Relaxed structures: Pna21 BeSiN2(010) on P3121 GeO2(10-11)

3 cells of BeSiN2(010) on 2 of GeO2(10-11), with [100] along [1-210]; the film is strained by +1.0% and −0.8% in the plane and +0.2% along its normal. The learned potential PET-MAD placed the film on the substrate, for up to three pairs of terminations. DFT then relaxed up to 6 Å on each side of the interface, with the rest of the substrate held and the rest of the film rigid, and the same atoms of each slab alone.

The interface (36 Be, 36 Ge, 72 N, 72 O and 36 Si atoms), relaxed in r2SCAN+rVV10:
252
Lattice="4.9275 0 0 0 14.1621 0 0 0 50.4" pbc="T T F"
O 1.524 1.927 7.185
O 3.988 9.008 7.185
O 4.482 4.033 7.894
O 2.019 11.114 7.894
Ge 0.605 2.662 8.336
Ge 3.069 9.743 8.336
O 2.32 5.785 8.481
O 4.783 12.866 8.481
Ge 3.925 5.257 8.932
Ge 1.462 12.338 8.932
O 4.749 6.808 9.03
O 2.285 13.889 9.03
O 4.391 1.62 9.341
Ge 1.492 7.062 9.284
O 1.927 8.701 9.341
Ge 3.956 14.143 9.284
O 1.402 3.348 9.821
O 3.866 10.428 9.821
O 3.895 4.797 10.642
O 1.431 11.878 10.642
O 1.803 6.716 11.238
O 4.267 13.797 11.238
Ge 1.156 2.746 11.414
Ge 3.62 9.827 11.414
O 2.004 1.218 11.714
O 4.468 8.299 11.714
Ge 2.807 5.279 11.876
Ge 0.343 12.361 11.876
O 4.503 2.464 12.101
O 2.039 9.545 12.101
Ge 3.618 1 12.302
Ge 1.154 8.081 12.302
O 1.726 4.053 12.446
O 4.19 11.134 12.446
O 3.76 5.784 13.233
O 1.296 12.865 13.233
O 3.76 0.464 13.944
O 1.296 7.545 13.944
O 1.726 2.195 14.731
O 4.19 9.276 14.731
Ge 3.564 5.299 14.906
Ge 1.1 12.38 14.906
O 4.369 3.769 15.195
O 1.905 10.85 15.195
Ge 2.727 0.869 15.291
Ge 0.264 7.95 15.291
O 1.905 5.05 15.387
O 4.369 12.131 15.387
Ge 1.1 3.521 15.677
Ge 3.564 10.602 15.677
O 4.19 6.625 15.852
O 1.726 13.706 15.852
O 3.76 1.275 16.639
O 1.296 8.356 16.639
O 1.296 3.035 17.35
O 3.76 10.116 17.35
O 4.19 4.766 18.136
O 1.726 11.847 18.136
Ge 3.564 0.789 18.311
Ge 1.1 7.871 18.311
O 1.905 6.341 18.601
O 4.369 13.422 18.601
Ge 0.264 3.441 18.697
Ge 2.727 10.522 18.697
O 1.905 0.541 18.793
O 4.369 7.622 18.793
Ge 3.564 6.092 19.082
Ge 1.1 13.173 19.082
O 4.19 2.115 19.257
O 1.726 9.196 19.257
O 1.296 3.846 20.044
O 3.76 10.927 20.044
O 3.76 5.607 20.755
O 1.296 12.688 20.755
O 4.191 0.131 21.408
O 1.583 7.262 21.405
Ge 1.102 3.299 21.689
Ge 3.569 10.396 21.7
O 1.905 1.748 21.796
O 4.37 8.861 21.907
Ge 2.631 6.003 22.01
O 4.356 3.037 22.084
O 1.938 10.08 22.247
Ge 0.281 13.057 22.157
Ge 3.564 1.494 22.255
Ge 1.067 8.573 22.431
O 1.745 4.628 22.622
O 4.244 11.684 22.647
O 3.445 6.648 23.392
O 0.909 13.674 23.667
O 3.626 1.011 23.945
O 1.238 7.912 24.081
O 1.35 2.732 24.395
O 4.474 4.708 24.712
O 2.216 11.763 24.667
O 4.489 9.835 24.762
Ge 3.379 6.013 25.011
Ge 2.58 1.703 25.099
Ge 1.165 12.986 25.336
Ge 0.91 3.997 25.507
Ge 0.735 8.716 25.526
Ge 3.364 10.825 25.641
O 1.891 5.463 25.8
O 3.683 7.535 25.888
O 4.277 12.545 25.866
O 1.733 0.464 25.99
O 3.368 2.858 26.135
O 1.945 9.883 26.245
N 0.857 3.456 27.288
N 0.803 8.134 27.333
N 1.219 12.786 27.447
Be 1.095 0.346 27.536
Si 4.28 2.629 27.476
Si 4.229 7.358 27.462
N 4.269 10.568 27.459
Si 4.555 12.288 27.537
N 4.452 0.96 27.601
N 4.323 5.691 27.583
Be 1.043 9.847 27.581
Be 0.921 5.113 27.664
Be 1.858 2.741 28.848
Be 1.791 7.495 28.808
N 3.404 8.099 28.786
Si 3.455 9.852 28.843
Be 1.957 12.225 28.841
Si 3.547 0.408 28.903
N 1.912 0.992 28.913
N 3.464 3.329 28.86
Si 3.458 5.073 28.892
N 1.835 5.704 28.915
N 1.84 10.43 28.931
N 3.59 12.821 28.863
Si 1.046 0.404 30.321
Be 4.296 2.742 30.32
N 1.034 3.36 30.307
Si 0.987 5.117 30.336
N 4.277 5.676 30.325
Be 4.268 7.469 30.298
N 1.009 8.076 30.301
Si 1.002 9.836 30.329
N 4.3 10.4 30.272
Be 4.343 12.208 30.311
N 1.085 12.807 30.316
N 4.337 0.965 30.356
N 1.839 1.001 31.743
Si 1.849 2.754 31.736
N 1.807 5.721 31.736
Si 1.835 7.475 31.729
Be 3.475 9.839 31.746
N 1.812 10.438 31.737
Si 1.86 12.2 31.741
Be 3.503 0.401 31.762
N 3.478 3.333 31.765
Be 3.475 5.116 31.762
N 3.471 8.049 31.751
N 3.497 12.761 31.758
Be 1.021 0.399 33.175
N 4.275 1.001 33.199
Si 4.313 2.755 33.182
N 1.018 3.328 33.158
Be 1.021 5.12 33.175
N 4.275 5.722 33.199
Si 4.313 7.475 33.182
N 1.018 8.049 33.158
Be 1.021 9.84 33.175
N 4.275 10.442 33.199
Si 4.313 12.196 33.182
N 1.018 12.769 33.158
Si 3.473 0.398 34.617
N 1.84 0.967 34.634
Be 1.835 2.764 34.62
N 3.506 3.362 34.598
Si 3.473 5.119 34.617
N 1.84 5.688 34.634
Be 1.835 7.484 34.62
N 3.506 8.083 34.598
Si 3.473 9.839 34.617
N 1.84 10.408 34.634
Be 1.835 12.205 34.62
N 3.506 12.803 34.598
N 4.304 0.966 36.039
N 4.304 5.687 36.039
N 4.304 10.408 36.039
Si 1.009 0.398 36.055
Be 4.3 2.764 36.052
N 1.043 3.361 36.072
Si 1.009 5.119 36.055
Be 4.3 7.484 36.052
N 1.043 8.082 36.072
Si 1.009 9.839 36.055
Be 4.3 12.205 36.052
N 1.043 12.803 36.072
Be 3.483 0.4 37.497
N 1.809 1.003 37.473
Si 1.849 2.756 37.489
N 3.482 3.327 37.511
Be 3.483 5.12 37.497
N 1.809 5.723 37.473
Si 1.849 7.477 37.489
N 3.482 8.048 37.511
Be 3.483 9.841 37.497
N 1.809 10.444 37.473
Si 1.849 12.197 37.489
N 3.482 12.769 37.511
Be 1.021 0.399 38.926
N 4.278 1.002 38.945
Si 4.313 2.755 38.933
N 1.018 3.328 38.91
Be 1.021 5.12 38.926
N 4.278 5.723 38.945
Si 4.313 7.475 38.933
N 1.018 8.049 38.91
Be 1.021 9.84 38.926
N 4.278 10.444 38.945
Si 4.313 12.196 38.933
N 1.018 12.769 38.91
Be 1.84 2.756 40.319
N 3.505 3.364 40.339
Be 1.84 7.477 40.319
N 3.505 8.085 40.339
Be 1.84 12.198 40.319
N 3.505 12.806 40.339
Si 3.471 0.395 40.351
N 1.832 0.962 40.375
Si 3.471 5.116 40.351
N 1.832 5.682 40.375
Si 3.471 9.837 40.351
N 1.832 10.403 40.375
Si 1.003 0.404 41.827
N 4.304 0.974 41.788
N 1.03 3.371 41.837
Si 1.003 5.125 41.827
N 4.304 5.694 41.788
N 1.03 8.092 41.837
Si 1.003 9.846 41.827
N 4.304 10.415 41.788
N 1.03 12.813 41.837
Be 4.335 2.776 41.876
Be 4.335 7.496 41.876
Be 4.335 12.217 41.876
Be 3.355 0.27 43.026
Si 2.093 2.671 42.981
Be 3.355 4.991 43.026
Si 2.093 7.392 42.981
Be 3.355 9.712 43.026
Si 2.093 12.113 42.981
N 1.881 1.032 43.166
N 3.513 3.423 43.234
N 1.881 5.753 43.166
N 3.513 8.144 43.234
N 1.881 10.474 43.166
N 3.513 12.864 43.234

The strained slab of Pna21 BeSiN2(010) alone (36 Be, 72 N and 36 Si atoms), relaxed in r2SCAN+rVV10:
144
Lattice="4.9275 0 0 0 14.1621 0 0 0 28.8" pbc="T T F"
N 1.052 3.419 6.487
N 1.052 8.14 6.487
N 1.052 12.86 6.487
N 4.347 1.03 6.559
N 4.347 5.751 6.559
N 4.347 10.472 6.559
Be 0.904 0.27 6.686
Si 4.558 2.67 6.737
Be 0.904 4.991 6.686
Si 4.558 7.391 6.737
Be 0.904 9.711 6.686
Si 4.558 12.111 6.738
Si 3.472 0.404 7.898
N 1.845 0.975 7.943
Be 1.873 2.77 7.854
N 3.495 3.367 7.892
Si 3.472 5.125 7.898
N 1.845 5.696 7.943
Be 1.872 7.491 7.854
N 3.494 8.087 7.892
Si 3.472 9.845 7.898
N 1.845 10.417 7.942
Be 1.873 12.212 7.854
N 3.495 12.808 7.892
Si 1.013 0.393 9.378
N 4.3 0.96 9.356
Be 4.311 2.754 9.399
N 1.045 3.359 9.39
Si 1.013 5.114 9.378
N 4.3 5.68 9.356
Be 4.311 7.475 9.398
N 1.045 8.079 9.39
Si 1.013 9.835 9.378
N 4.301 10.401 9.355
Be 4.311 12.195 9.399
N 1.045 12.8 9.39
Be 3.487 0.398 10.807
N 1.822 0.999 10.791
Si 1.851 2.755 10.798
N 3.485 3.326 10.822
Be 3.487 5.119 10.807
N 1.822 5.719 10.791
Si 1.851 7.475 10.798
N 3.485 8.047 10.822
Be 3.487 9.839 10.806
N 1.822 10.44 10.791
Si 1.851 12.196 10.798
N 3.485 12.768 10.822
Be 1.026 0.397 12.236
Si 4.318 2.753 12.243
N 1.023 3.326 12.219
Be 1.026 5.118 12.236
Si 4.318 7.474 12.243
N 1.023 8.047 12.219
Be 1.026 9.838 12.236
Si 4.318 12.194 12.243
N 1.023 12.768 12.219
N 4.28 0.999 12.26
N 4.28 5.72 12.26
N 4.28 10.441 12.26
Si 3.478 0.396 13.678
N 1.845 0.965 13.694
Be 1.84 2.762 13.68
N 3.511 3.36 13.659
Si 3.478 5.117 13.678
N 1.845 5.686 13.694
Be 1.84 7.483 13.68
N 3.511 8.081 13.659
Si 3.478 9.838 13.678
N 1.845 10.406 13.694
Be 1.84 12.203 13.68
N 3.511 12.802 13.659
Si 1.014 0.396 15.115
N 4.309 0.965 15.099
Be 4.305 2.762 15.113
N 1.048 3.36 15.132
Si 1.014 5.117 15.115
N 4.309 5.685 15.099
Be 4.305 7.483 15.113
N 1.048 8.08 15.132
Si 1.014 9.838 15.115
N 4.309 10.406 15.099
Be 4.305 12.203 15.113
N 1.048 12.801 15.132
N 1.814 1.001 16.533
Si 1.854 2.754 16.549
N 1.814 5.721 16.533
Si 1.854 7.475 16.549
N 1.814 10.442 16.533
Si 1.854 12.195 16.549
Be 3.488 0.398 16.557
N 3.487 3.326 16.572
Be 3.488 5.118 16.557
N 3.487 8.046 16.572
Be 3.488 9.839 16.557
N 3.487 12.767 16.572
Be 1.026 0.397 17.987
N 4.283 1.001 18.006
Si 4.318 2.753 17.994
N 1.023 3.326 17.97
Be 1.026 5.118 17.987
N 4.283 5.721 18.006
Si 4.318 7.474 17.994
N 1.023 8.047 17.97
Be 1.026 9.838 17.987
N 4.283 10.442 18.006
Si 4.318 12.194 17.994
N 1.023 12.768 17.97
Si 3.476 0.394 19.412
N 1.837 0.96 19.436
Be 1.845 2.754 19.38
N 3.51 3.363 19.4
Si 3.476 5.114 19.412
N 1.837 5.681 19.436
Be 1.845 7.475 19.38
N 3.51 8.083 19.4
Si 3.476 9.835 19.412
N 1.837 10.401 19.436
Be 1.845 12.196 19.38
N 3.51 12.804 19.4
N 4.309 0.972 20.849
N 4.309 5.693 20.849
N 4.309 10.413 20.849
Si 1.008 0.403 20.888
Be 4.34 2.774 20.937
N 1.035 3.369 20.897
Si 1.008 5.123 20.888
Be 4.34 7.495 20.937
N 1.035 8.09 20.897
Si 1.008 9.844 20.888
Be 4.34 12.215 20.937
N 1.035 12.811 20.897
Si 2.099 2.67 22.041
Si 2.099 7.39 22.041
Si 2.099 12.111 22.041
Be 3.36 0.269 22.087
Be 3.36 4.989 22.087
Be 3.36 9.71 22.087
N 1.886 1.031 22.227
N 1.886 5.751 22.227
N 1.886 10.472 22.227
N 3.518 3.421 22.295
N 3.518 8.142 22.295
N 3.518 12.863 22.295

The interface (36 Be, 36 Ge, 72 N, 72 O and 36 Si atoms), relaxed in r2SCAN+rVV10:
252
Lattice="4.9275 0 0 0 14.1621 0 0 0 50.4" pbc="T T F"
O 1.524 1.927 7.307
O 3.988 9.008 7.307
O 4.482 4.033 8.015
O 2.019 11.114 8.015
Ge 0.605 2.662 8.457
Ge 3.069 9.743 8.457
O 2.32 5.785 8.602
O 4.783 12.866 8.602
Ge 3.925 5.257 9.054
Ge 1.462 12.338 9.054
O 4.749 6.808 9.151
O 2.285 13.889 9.151
Ge 1.492 7.062 9.405
Ge 3.956 14.143 9.405
O 4.391 1.62 9.462
O 1.927 8.701 9.462
O 1.402 3.348 9.942
O 3.866 10.428 9.942
O 3.895 4.797 10.763
O 1.431 11.878 10.763
O 1.803 6.716 11.359
O 4.267 13.797 11.359
Ge 1.156 2.746 11.535
Ge 3.62 9.827 11.535
O 2.004 1.218 11.835
O 4.468 8.299 11.835
Ge 2.807 5.279 11.997
Ge 0.343 12.361 11.997
O 4.503 2.464 12.222
O 2.039 9.545 12.222
Ge 3.618 1 12.424
Ge 1.154 8.081 12.424
O 1.726 4.053 12.568
O 4.19 11.134 12.568
O 3.76 5.784 13.354
O 1.296 12.865 13.354
O 3.76 0.464 14.066
O 1.296 7.545 14.066
O 1.726 2.195 14.853
O 4.19 9.276 14.853
Ge 3.564 5.299 15.027
Ge 1.1 12.38 15.027
O 4.369 3.769 15.317
O 1.905 10.85 15.317
Ge 2.727 0.869 15.413
Ge 0.264 7.95 15.413
O 1.905 5.05 15.509
O 4.369 12.131 15.509
Ge 1.1 3.521 15.798
Ge 3.564 10.602 15.798
O 4.19 6.625 15.973
O 1.726 13.706 15.973
O 3.76 1.275 16.76
O 1.296 8.356 16.76
O 1.296 3.035 17.471
O 3.76 10.116 17.471
O 4.19 4.766 18.258
O 1.726 11.847 18.258
Ge 3.564 0.789 18.433
Ge 1.1 7.871 18.433
O 1.905 6.341 18.722
O 4.369 13.422 18.722
Ge 0.264 3.441 18.818
Ge 2.727 10.522 18.818
O 1.905 0.541 18.914
O 4.369 7.622 18.914
Ge 3.564 6.092 19.203
Ge 1.1 13.173 19.203
O 4.19 2.115 19.378
O 1.726 9.196 19.378
O 1.296 3.846 20.165
O 3.76 10.927 20.165
O 3.76 5.607 20.876
O 1.296 12.688 20.876
O 4.108 0.141 21.533
O 1.667 7.204 21.468
Ge 1.112 3.288 21.809
Ge 3.549 10.372 21.805
O 4.342 8.81 21.867
O 1.916 1.746 21.953
Ge 2.697 5.987 22.219
O 1.867 10.109 22.182
Ge 0.212 13.049 22.196
O 4.404 2.973 22.339
Ge 1.069 8.57 22.326
Ge 3.538 1.464 22.495
O 1.752 4.614 22.739
O 4.214 11.675 22.747
O 3.298 6.684 23.708
O 0.874 13.672 23.671
O 1.134 8.069 24.035
O 3.593 0.842 24.157
O 3.726 9.74 24.378
O 4.443 4.682 24.606
O 1.82 2.811 24.672
O 2.052 11.791 24.79
Ge 0.12 8.834 25.153
Ge 3.367 5.877 25.321
Ge 1.006 13.108 25.352
Ge 2.849 1.579 25.515
Ge 0.765 3.869 25.549
Ge 3.366 10.94 25.585
O 1.565 5.541 25.746
O 1.161 0.654 25.937
O 3.947 7.671 26.021
O 4.17 12.615 25.984
O 0.59 10.162 26.145
O 4.049 2.899 26.194
N 3.216 0.753 27.298
N 1.588 3.129 27.345
N 3.423 5.399 27.283
Be 1.736 6.055 27.349
N 3.11 10.143 27.265
N 1.664 12.522 27.323
Si 3.275 13.21 27.348
Be 1.532 1.22 27.428
Si 3.266 3.704 27.419
N 1.617 7.742 27.402
Si 3.162 8.384 27.354
Be 1.468 10.673 27.37
Be 4.058 1.336 28.719
Be 4.136 6.057 28.683
N 4.063 7.842 28.738
Si 0.771 8.378 28.75
Be 4.027 10.745 28.704
N 4.087 12.554 28.717
Si 0.797 13.104 28.748
N 0.773 0.698 28.806
N 4.071 3.108 28.818
Si 0.77 3.696 28.8
N 0.859 5.432 28.766
N 0.749 10.143 28.815
N 3.24 0.739 30.205
Si 1.61 1.312 30.208
N 1.59 3.068 30.188
Be 3.255 3.688 30.232
N 3.27 5.472 30.202
Si 1.639 6.052 30.193
N 1.574 7.802 30.198
Be 3.242 8.394 30.194
N 3.23 10.191 30.198
Si 1.594 10.748 30.198
N 1.588 12.51 30.169
Be 3.251 13.114 30.199
N 0.778 0.74 31.619
Si 4.073 1.315 31.627
Be 0.785 3.679 31.635
N 0.793 5.464 31.608
Si 4.086 6.042 31.626
N 4.046 7.798 31.648
Be 0.782 8.395 31.628
N 0.774 10.191 31.625
Si 4.067 10.756 31.622
N 4.043 12.516 31.641
Be 0.781 13.111 31.625
N 4.05 3.071 31.656
N 3.271 0.714 33.045
N 3.271 5.434 33.045
N 3.271 10.155 33.045
Be 1.6 1.312 33.066
N 1.605 3.109 33.08
Si 3.237 3.677 33.064
Be 1.6 6.032 33.066
N 1.605 7.829 33.08
Si 3.237 8.398 33.064
Be 1.6 10.753 33.066
N 1.605 12.55 33.08
Si 3.237 13.119 33.064
N 0.808 0.714 34.518
Be 4.065 1.312 34.499
N 4.069 3.109 34.486
Si 0.773 3.677 34.502
N 0.808 5.435 34.518
Be 4.065 6.032 34.499
N 4.069 7.83 34.486
Si 0.773 8.398 34.502
N 0.808 10.155 34.518
Be 4.065 10.753 34.499
N 4.069 12.551 34.486
Si 0.773 13.119 34.502
Si 1.614 1.32 35.935
N 1.574 3.073 35.919
Be 3.248 3.676 35.943
Si 1.614 6.04 35.935
N 1.574 7.793 35.919
Be 3.248 8.397 35.943
Si 1.614 10.761 35.935
N 1.574 12.514 35.919
Be 3.248 13.117 35.943
N 3.247 0.748 35.958
N 3.247 5.469 35.958
N 3.247 10.189 35.958
N 0.782 0.748 37.356
Si 4.078 1.321 37.38
N 4.039 3.075 37.397
Be 0.786 3.677 37.373
N 0.782 5.468 37.356
Si 4.078 6.042 37.38
N 4.039 7.795 37.397
Be 0.786 8.397 37.373
N 0.782 10.189 37.356
Si 4.078 10.762 37.38
N 4.039 12.516 37.397
Be 0.786 13.118 37.373
N 3.271 0.714 38.796
Be 1.6 1.312 38.818
N 1.606 3.107 38.829
Si 3.237 3.677 38.815
N 3.271 5.434 38.796
Be 1.6 6.032 38.818
N 1.606 7.828 38.829
Si 3.237 8.398 38.815
N 3.271 10.155 38.796
Be 1.6 10.753 38.818
N 1.606 12.549 38.829
Si 3.237 13.119 38.815
Be 4.073 1.321 40.202
N 4.065 3.101 40.226
Si 0.769 3.677 40.235
Be 4.073 6.041 40.202
N 4.065 7.822 40.226
Si 0.769 8.398 40.235
Be 4.073 10.762 40.202
N 4.065 12.542 40.226
Si 0.769 13.118 40.235
N 0.813 0.715 40.257
N 0.813 5.435 40.257
N 0.813 10.156 40.257
N 3.221 0.723 41.728
Si 1.611 1.315 41.702
N 1.56 3.069 41.677
N 3.221 5.444 41.728
Si 1.611 6.035 41.702
N 1.56 7.79 41.677
N 3.221 10.164 41.728
Si 1.611 10.756 41.702
N 1.56 12.51 41.677
Be 3.216 3.67 41.778
Be 3.216 8.391 41.778
Be 3.216 13.112 41.778
Si 4.22 1.474 42.889
Be 0.567 3.777 42.896
Si 4.22 6.195 42.889
Be 0.567 8.498 42.896
Si 4.22 10.915 42.889
Be 0.567 13.218 42.896
N 0.748 0.67 43.05
N 4.061 3.076 43.117
N 0.748 5.391 43.05
N 4.061 7.797 43.117
N 0.748 10.111 43.05
N 4.061 12.517 43.117

The strained slab of Pna21 BeSiN2(010) alone (36 Be, 72 N and 36 Si atoms), relaxed in r2SCAN+rVV10:
144
Lattice="4.9275 0 0 0 14.1621 0 0 0 28.8" pbc="T T F"
N 3.257 0.716 6.495
N 3.257 5.437 6.495
N 3.257 10.157 6.495
N 1.644 3.036 6.555
N 1.644 7.757 6.555
N 1.644 12.477 6.555
Be 1.814 1.415 6.706
Si 3.106 3.832 6.707
Be 1.814 6.136 6.705
Si 3.106 8.553 6.707
Be 1.814 10.857 6.706
Si 3.106 13.274 6.707
Be 4.104 1.312 7.831
Be 4.104 6.033 7.831
Be 4.104 10.753 7.831
N 0.821 0.714 7.94
N 4.096 3.085 7.886
Si 0.782 3.676 7.907
N 0.821 5.434 7.94
N 4.096 7.806 7.886
Si 0.783 8.397 7.907
N 0.821 10.155 7.94
N 4.096 12.526 7.886
Si 0.782 13.117 7.907
N 3.249 0.741 9.391
Si 1.616 1.318 9.378
N 1.575 3.079 9.36
Be 3.237 3.681 9.404
N 3.248 5.462 9.391
Si 1.615 6.039 9.378
N 1.574 7.8 9.361
Be 3.237 8.402 9.404
N 3.249 10.183 9.391
Si 1.616 10.759 9.378
N 1.574 12.521 9.36
Be 3.237 13.123 9.404
N 0.781 0.745 10.792
Si 4.075 1.316 10.803
N 4.045 3.074 10.821
Be 0.783 3.676 10.802
N 0.78 5.466 10.793
Si 4.075 6.036 10.803
N 4.045 7.795 10.821
Be 0.783 8.397 10.802
N 0.781 10.187 10.792
Si 4.076 10.757 10.803
N 4.045 12.516 10.821
Be 0.783 13.117 10.802
N 3.271 0.714 12.222
Be 1.601 1.313 12.243
Si 3.238 3.678 12.24
N 3.271 5.435 12.222
Be 1.601 6.033 12.243
Si 3.238 8.399 12.24
N 3.271 10.156 12.222
Be 1.601 10.754 12.243
Si 3.238 13.12 12.24
N 1.605 3.109 12.257
N 1.605 7.83 12.257
N 1.605 12.551 12.257
N 0.808 0.715 13.695
Be 4.066 1.313 13.676
N 4.069 3.11 13.662
Si 0.774 3.678 13.678
N 0.808 5.436 13.695
Be 4.066 6.033 13.676
N 4.069 7.831 13.662
Si 0.774 8.399 13.678
N 0.808 10.156 13.695
Be 4.066 10.754 13.676
N 4.069 12.551 13.662
Si 0.774 13.12 13.678
N 3.247 0.749 15.135
Si 1.615 1.32 15.112
N 1.574 3.074 15.096
Be 3.248 3.677 15.12
N 3.247 5.47 15.135
Si 1.615 6.041 15.112
N 1.574 7.794 15.096
Be 3.248 8.398 15.12
N 3.247 10.19 15.135
Si 1.615 10.762 15.112
N 1.574 12.515 15.096
Be 3.248 13.118 15.12
N 0.783 0.748 16.533
Be 0.786 3.678 16.55
N 0.783 5.469 16.533
Be 0.786 8.398 16.55
N 0.783 10.19 16.533
Be 0.786 13.119 16.55
Si 4.078 1.322 16.557
N 4.04 3.075 16.574
Si 4.078 6.043 16.557
N 4.04 7.796 16.574
Si 4.078 10.763 16.557
N 4.04 12.517 16.574
N 3.271 0.714 17.973
Be 1.601 1.313 17.994
N 1.607 3.108 18.005
Si 3.238 3.678 17.991
N 3.271 5.435 17.973
Be 1.601 6.033 17.994
N 1.607 7.829 18.005
Si 3.238 8.399 17.991
N 3.271 10.156 17.973
Be 1.601 10.754 17.994
N 1.607 12.55 18.005
Si 3.238 13.12 17.991
N 0.814 0.716 19.434
Be 4.073 1.321 19.379
N 4.066 3.102 19.402
Si 0.769 3.678 19.412
N 0.814 5.436 19.434
Be 4.073 6.042 19.379
N 4.066 7.823 19.402
Si 0.769 8.399 19.412
N 0.814 10.157 19.434
Be 4.073 10.763 19.379
N 4.066 12.543 19.402
Si 0.769 13.119 19.412
N 3.222 0.724 20.904
Si 1.611 1.315 20.879
N 1.561 3.07 20.853
N 3.222 5.445 20.904
Si 1.611 6.036 20.879
N 1.561 7.79 20.853
N 3.222 10.165 20.904
Si 1.611 10.757 20.879
N 1.561 12.511 20.853
Be 3.216 3.671 20.955
Be 3.216 8.392 20.955
Be 3.216 13.112 20.955
Si 4.22 1.475 22.066
Be 0.567 3.778 22.073
Si 4.22 6.195 22.066
Be 0.567 8.499 22.073
Si 4.22 10.916 22.066
Be 0.567 13.219 22.073
N 0.749 0.671 22.227
N 0.749 5.392 22.227
N 0.749 10.112 22.227
N 4.061 3.077 22.293
N 4.061 7.798 22.293
N 4.061 12.518 22.293
